Relaxed structures: C2/c LiTa3O8(010) on I-42d SiO2(001)

1 cell of LiTa3O8(010) on 2 of SiO2(001), with [001] along [100]; the film is strained by +4.2% and −2.9% in the plane and −0.6% along its normal. The learned potential PET-MAD placed the film on the substrate, for up to three pairs of terminations. DFT then relaxed up to 6 Å on each side of the interface, with the rest of the substrate held and the rest of the film rigid, and the same atoms of each slab alone.

The interface (8 Li, 104 O, 20 Si and 24 Ta atoms), relaxed in r2SCAN+rVV10:
156
Lattice="4.8856 0 0 0 9.7713 0 0 0 53.76" pbc="T T F"
O 2.179 3.161 7.015
O 2.179 8.046 7.015
Si 2.685 4.274 7.902
Si 2.685 9.159 7.902
O 4.204 4.529 8.317
O 4.204 9.415 8.317
O 1.787 0.417 8.761
O 1.787 5.303 8.761
Si 0.332 0.199 9.44
Si 0.332 5.085 9.44
O 4.628 1.563 10.056
O 4.628 6.449 10.056
O 0.553 3.999 10.616
O 0.553 8.884 10.616
Si 0.057 2.606 11.249
Si 0.057 7.492 11.249
O 3.629 2.931 12.116
O 3.629 7.817 12.116
O 1.199 1.95 12.18
O 1.199 6.835 12.18
Si 2.443 2.443 13.082
Si 2.443 7.329 13.082
O 2.97 1.221 13.995
O 1.916 3.664 13.995
O 2.97 6.107 13.995
O 1.916 8.55 13.995
Si 2.443 0 14.907
Si 2.443 4.886 14.907
O 1.221 0.527 15.819
O 3.664 4.359 15.819
O 1.221 5.413 15.819
O 3.664 9.244 15.819
Si 0 0 16.731
Si 0 4.886 16.731
O 4.359 1.221 17.644
O 0.527 3.664 17.644
O 4.359 6.107 17.644
O 0.527 8.55 17.644
Si 0 2.443 18.556
Si 0 7.329 18.556
O 1.228 1.942 19.467
O 3.677 2.935 19.482
O 1.206 6.865 19.523
O 3.652 7.838 19.457
Si 2.377 2.615 20.369
Si 2.405 7.481 20.412
O 1.908 4.025 20.992
O 1.956 8.87 21.123
O 2.691 1.614 21.587
O 2.821 6.423 21.552
Si 2.637 4.939 22.121
Si 2.655 0.122 22.159
O 4.09 4.31 22.459
O 4.163 9.475 22.471
O 1.677 4.834 23.433
O 1.704 0.082 23.524
Si 0.263 4.053 23.642
Si 0.279 8.901 23.605
O 0.48 7.384 23.676
O 0.531 2.482 23.912
O 4.532 4.693 25.025
Li 1.217 6.418 25.038
O 4.652 9.676 25.033
O 2.907 7.258 25.21
O 2.865 2.359 25.314
Ta 1.253 1.396 25.374
Ta 3.593 8.418 26.306
Ta 3.652 3.761 26.416
O 2.097 0.006 26.497
O 0.407 2.448 26.675
O 2.072 4.642 26.786
O 0.389 7.625 26.837
O 4.549 4.672 27.924
O 2.829 7.666 27.995
O 4.55 0.064 28.064
O 2.858 2.572 28.07
Ta 1.18 8.497 28.375
Ta 1.265 3.791 28.46
Li 3.683 6.192 29.121
Ta 3.667 1.238 29.285
O 2.083 0.172 29.39
O 0.385 2.45 29.463
O 1.982 5.047 29.627
O 0.494 7.31 29.638
O 4.417 0.156 30.83
O 2.946 2.428 30.826
O 4.532 5.031 31.021
O 2.83 7.323 31.023
Ta 1.237 6.176 31.175
Li 1.236 1.288 31.328
Ta 3.661 3.647 32.046
Ta 3.702 8.704 32.047
O 2.076 4.897 32.386
O 0.404 7.454 32.384
O 0.384 2.764 32.521
O 2.094 9.587 32.52
O 2.828 2.764 33.659
O 4.538 9.586 33.66
O 4.519 4.898 33.793
O 2.845 7.451 33.791
Ta 1.219 3.645 34.133
Ta 1.26 8.703 34.135
Li 3.68 1.287 34.844
Ta 3.68 6.173 35.002
O 2.087 5.033 35.156
O 0.389 7.319 35.155
O 1.977 0.155 35.35
O 0.502 2.427 35.351
O 4.417 5.042 36.544
O 2.946 7.314 36.541
O 4.532 0.145 36.735
O 2.83 2.437 36.737
Ta 1.237 1.29 36.89
Li 1.236 6.174 37.043
Ta 3.702 3.819 37.762
Ta 3.661 8.533 37.76
O 2.076 0.012 38.1
O 0.404 2.569 38.098
O 2.094 4.701 38.235
O 0.384 7.65 38.236
O 4.538 4.7 39.375
O 2.828 7.65 39.373
O 4.519 0.013 39.508
O 2.845 2.565 39.506
Ta 1.26 3.818 39.85
Ta 1.219 8.531 39.847
Li 3.68 6.173 40.559
Ta 3.68 1.288 40.717
O 2.087 0.147 40.871
O 0.389 2.433 40.87
O 1.977 5.04 41.064
O 0.502 7.313 41.066
O 4.392 0.174 42.258
O 2.971 2.407 42.258
O 4.627 4.962 42.34
O 2.737 7.387 42.336
Ta 1.237 6.175 42.625
Li 1.239 1.294 42.74
Ta 3.841 3.566 43.428
Ta 3.518 8.782 43.421
O 2.381 5.053 43.828
O 0.098 7.301 43.822
O 0.569 2.728 43.898
O 1.903 9.619 43.891
O 3.016 2.736 45.049
O 4.806 4.839 45.011
O 2.553 7.508 45.002
O 4.343 9.611 45.044
Ta 1.403 3.603 45.581
Ta 1.069 8.743 45.571
Ta 3.676 6.172 45.696
Li 3.658 1.278 46.229
O 2.451 5.078 46.576
O 0.021 7.269 46.569
O 1.89 9.743 46.745
O 0.591 2.602 46.758

The strained slab of C2/c LiTa3O8(010) alone (8 Li, 64 O and 24 Ta atoms), relaxed in r2SCAN+rVV10:
96
Lattice="4.8856 0 0 0 9.7713 0 0 0 35.84" pbc="T T F"
O 4.246 4.813 7.07
O 3.049 7.49 7.162
O 0.023 0.186 7.343
O 2.455 2.35 7.337
Li 1.481 6.298 7.67
Ta 1.238 1.277 8.248
Ta 3.497 3.837 8.293
Ta 3.876 8.493 8.332
O 1.897 4.73 8.832
O 0.112 2.64 8.885
O 0.599 7.624 8.859
O 2.384 9.707 8.906
O 4.339 4.742 9.988
O 3.036 7.617 10.022
O 4.85 0.185 10.062
O 2.522 2.39 10.065
Ta 1.065 3.916 10.451
Ta 1.423 8.454 10.485
Li 3.686 6.168 11.197
Ta 3.686 1.301 11.292
O 2.19 0.079 11.575
O 0.29 2.517 11.554
O 1.946 5.063 11.633
O 0.527 7.302 11.647
O 4.42 0.159 12.834
O 2.949 2.431 12.831
O 4.535 5.033 13.025
O 2.833 7.326 13.027
Ta 1.24 6.178 13.18
Li 1.239 1.291 13.333
Ta 3.664 3.65 14.05
Ta 3.705 8.707 14.052
O 2.079 4.9 14.39
O 0.407 7.457 14.388
O 0.387 2.767 14.525
O 2.097 9.59 14.525
O 2.831 2.767 15.663
O 4.541 9.589 15.665
O 4.522 4.901 15.797
O 2.848 7.454 15.796
Ta 1.222 3.648 16.137
Ta 1.263 8.706 16.14
Li 3.683 1.29 16.849
Ta 3.683 6.176 17.007
O 2.09 5.036 17.16
O 0.392 7.321 17.16
O 1.98 0.157 17.354
O 0.505 2.43 17.356
O 4.42 5.044 18.549
O 2.949 7.317 18.546
O 4.535 0.148 18.74
O 2.833 2.44 18.742
Ta 1.24 1.293 18.895
Li 1.239 6.177 19.048
Ta 3.705 3.821 19.767
Ta 3.664 8.536 19.765
O 2.079 0.014 20.105
O 0.407 2.572 20.103
O 2.097 4.704 20.24
O 0.387 7.652 20.24
O 4.541 4.703 21.379
O 2.831 7.653 21.378
O 4.522 0.015 21.512
O 2.848 2.568 21.51
Ta 1.263 3.82 21.854
Ta 1.222 8.533 21.852
Li 3.683 6.176 22.563
Ta 3.683 1.29 22.721
O 2.09 0.15 22.875
O 0.392 2.436 22.874
O 1.98 5.043 23.069
O 0.505 7.316 23.07
O 4.395 0.176 24.262
O 2.974 2.41 24.263
O 4.63 4.964 24.345
O 2.74 7.389 24.34
Ta 1.24 6.178 24.63
Li 1.242 1.296 24.744
Ta 3.844 3.569 25.433
Ta 3.521 8.784 25.426
O 2.384 5.056 25.832
O 0.101 7.303 25.826
O 0.572 2.731 25.903
O 1.906 9.622 25.895
O 4.809 4.841 27.015
O 2.556 7.51 27.006
O 4.346 9.614 27.049
O 3.019 2.739 27.054
Ta 1.406 3.605 27.585
Ta 1.072 8.746 27.576
Ta 3.679 6.175 27.7
Li 3.661 1.281 28.233
O 2.454 5.08 28.581
O 0.024 7.272 28.573
O 1.893 9.746 28.749
O 0.594 2.604 28.762
